Relaxed surfaces of TiAl2Ru3 (P-3m1)

Miller indices refer to the conventional cell with roughly a = 4.2 Å, c = 5.2 Å. A slab's termination, or an adsorbate's site, needn't be the most stable one. Unless it was free, the lattice is the bulk crystal's, which may come from another functional.

A (11-20) slab (8 Al, 12 Ru and 4 Ti atoms), relaxed in RPBE:
24
Lattice="5.2434 0 0 0 7.4936 0 0 0 21.1896" pbc="T T F"
Al 1.733 1.247 7.364
Ru 4.36 1.248 7.375
Ru 2.622 3.747 7.436
Ru 0.883 6.246 7.375
Al 3.511 6.246 7.364
Ti 0 3.747 7.464
Ti 0 0 9.478
Ru 0.905 2.513 9.518
Al 3.518 2.471 9.512
Al 1.725 5.023 9.512
Ru 4.339 4.98 9.518
Ru 2.622 0 9.555
Ru 2.622 3.747 11.635
Ru 4.339 1.234 11.672
Al 1.725 1.276 11.677
Ti 0 3.747 11.711
Al 3.518 6.217 11.677
Ru 0.905 6.26 11.672
Ti 0 0 13.725
Ru 2.622 0 13.754
Ru 0.883 2.499 13.815
Al 3.511 2.499 13.825
Al 1.733 4.994 13.825
Ru 4.36 4.995 13.815

A (11-20) slab with F added as an adsorbate (8 Al, 1 F, 12 Ru and 4 Ti atoms), relaxed in RPBE with the first 12 atoms held:
25
Lattice="5.2434 0 0 0 7.4936 0 0 0 21.1896" pbc="T T F"
Al 1.733 1.247 6.114
Ru 4.36 1.248 6.125
Ru 0.883 6.246 6.125
Al 3.511 6.246 6.114
Ti 0 3.747 6.214
Ru 2.622 3.747 6.186
Ti 0 0 8.228
Ru 2.622 0 8.305
Ru 0.905 2.513 8.268
Al 3.518 2.471 8.262
Al 1.725 5.023 8.262
Ru 4.339 4.98 8.268
Ru 4.334 1.225 10.414
Al 1.7 1.266 10.429
Ru 2.622 3.747 10.367
Al 3.543 6.227 10.429
Ru 0.909 6.268 10.414
Ti 0 3.747 10.457
Ru 2.622 0 12.459
Ru 0.919 2.508 12.542
Al 3.529 2.508 12.527
Al 1.714 4.986 12.527
Ru 4.324 4.985 12.542
Ti 0 0 12.791
F 0 0 14.609

A (11-20) slab with F added as an adsorbate (8 Al, 1 F, 12 Ru and 4 Ti atoms), relaxed in RPBE with the first 12 atoms held:
25
Lattice="5.2434 0 0 0 7.4936 0 0 0 21.1896" pbc="T T F"
Al 1.733 1.247 6.114
Ru 4.36 1.248 6.125
Ru 0.883 6.246 6.125
Al 3.511 6.246 6.114
Ti 0 3.747 6.214
Ru 2.622 3.747 6.186
Ti 0 0 8.228
Ru 2.622 0 8.305
Ru 0.905 2.513 8.268
Al 3.518 2.471 8.262
Al 1.725 5.023 8.262
Ru 4.339 4.98 8.268
Ru 4.355 1.221 10.418
Al 1.729 1.27 10.425
Ti 0.019 3.742 10.449
Ru 2.631 3.754 10.368
Al 3.514 6.238 10.439
Ru 0.897 6.268 10.439
Ru 2.616 0.065 12.52
Ru 0.965 2.515 12.533
Al 3.566 2.515 12.509
Al 1.726 4.966 12.532
Ru 4.33 4.98 12.557
Ti 5.067 7.405 12.628
F 0.792 0.295 14.224
